Relaxed structures: BiTeBr on HgI2

In the stack, the two sheets are strained by up to about 3% to share a cell.

The stack (Bi19Br19Hg16I32Te19), relaxed in r2SCAN+rVV10:
105
Lattice="15.5755 0 0 2.1022 19.4414 0 0 0 24.6973" pbc="T T F"
I 7.79 0 6.997
I 13.759 1.214 6.997
I 4.156 2.43 6.995
I 10.13 3.646 6.997
I 16.098 4.86 6.997
I 6.5 6.076 6.997
I 12.468 7.291 7
I 2.866 8.506 6.999
I 8.839 9.721 7.001
I 14.811 10.935 7.001
I 5.208 12.151 7.002
I 11.18 13.366 7.001
I 1.577 14.581 7.002
I 7.55 15.796 6.999
I 13.523 17.011 7
I 3.916 18.226 6.998
Hg 15.572 -0.001 8.79
Hg 5.972 1.218 8.784
Hg 11.945 2.43 8.793
Hg 2.34 3.642 8.784
Hg 8.317 4.861 8.788
Hg 14.286 6.076 8.795
Hg 4.685 7.292 8.784
Hg 10.656 8.502 8.799
Hg 1.052 9.721 8.793
Hg 7.025 10.937 8.795
Hg 12.996 12.151 8.797
Hg 3.391 13.365 8.795
Hg 9.363 14.581 8.793
Hg 15.335 15.8 8.799
Hg 5.73 17.01 8.786
Hg 11.705 18.226 8.795
I 10.781 0.613 10.607
I 1.157 1.82 10.585
I 7.156 3.042 10.58
I 13.109 4.249 10.609
I 3.513 5.458 10.572
I 9.49 6.683 10.611
I 15.45 7.887 10.598
I 5.86 9.107 10.601
I 11.823 10.329 10.614
I 2.222 11.533 10.607
I 8.194 12.767 10.609
I 14.168 13.972 10.614
I 4.557 15.193 10.605
I 10.54 16.416 10.599
I 16.503 17.619 10.613
I 6.901 18.844 10.575
Br 13.5 0.841 14.104
Br 2.149 1.864 14.144
Br 6.328 2.881 14.148
Br 10.548 3.907 14.106
Br 14.77 4.935 14.115
Br 7.597 6.977 14.116
Br 11.813 7.998 14.106
Br 16.03 9.038 14.13
Br 4.649 10.055 14.126
Br 8.868 11.063 14.117
Br 13.075 12.094 14.114
Br 1.708 13.129 14.119
Br 5.926 14.137 14.124
Br 10.123 15.151 14.13
Br 14.338 16.191 14.107
Br 2.978 17.213 14.114
Br 11.381 19.251 14.117
Br 3.394 5.966 14.157
Br 7.186 18.222 14.154
Bi 0.309 0.161 15.945
Bi 8.73 2.212 15.946
Bi 12.936 3.232 15.94
Bi 9.992 6.305 15.94
Bi 14.199 7.326 15.944
Bi 7.044 9.376 15.943
Bi 11.253 10.398 15.941
Bi 15.464 11.421 15.946
Bi 4.096 12.443 15.946
Bi 8.304 13.469 15.944
Bi 12.517 14.49 15.944
Bi 16.727 15.511 15.943
Bi 5.357 16.537 15.948
Bi 9.568 17.562 15.948
Bi 13.779 18.581 15.94
Bi 4.518 1.192 15.953
Bi 1.569 4.258 15.951
Bi 5.783 5.285 15.951
Bi 2.834 8.354 15.95
Te 6.91 0.527 17.694
Te 11.117 1.553 17.69
Te 15.324 2.575 17.691
Te 3.96 3.599 17.695
Te 8.172 4.621 17.692
Te 12.379 5.645 17.69
Te 1.011 6.669 17.693
Te 5.223 7.693 17.694
Te 9.432 8.714 17.69
Te 13.642 9.738 17.691
Te 2.273 10.764 17.694
Te 6.483 11.783 17.692
Te 10.696 12.807 17.691
Te 14.904 13.833 17.691
Te 3.535 14.855 17.693
Te 7.747 15.875 17.693
Te 11.96 16.9 17.691
Te 16.165 17.926 17.691
Te 4.798 18.945 17.694
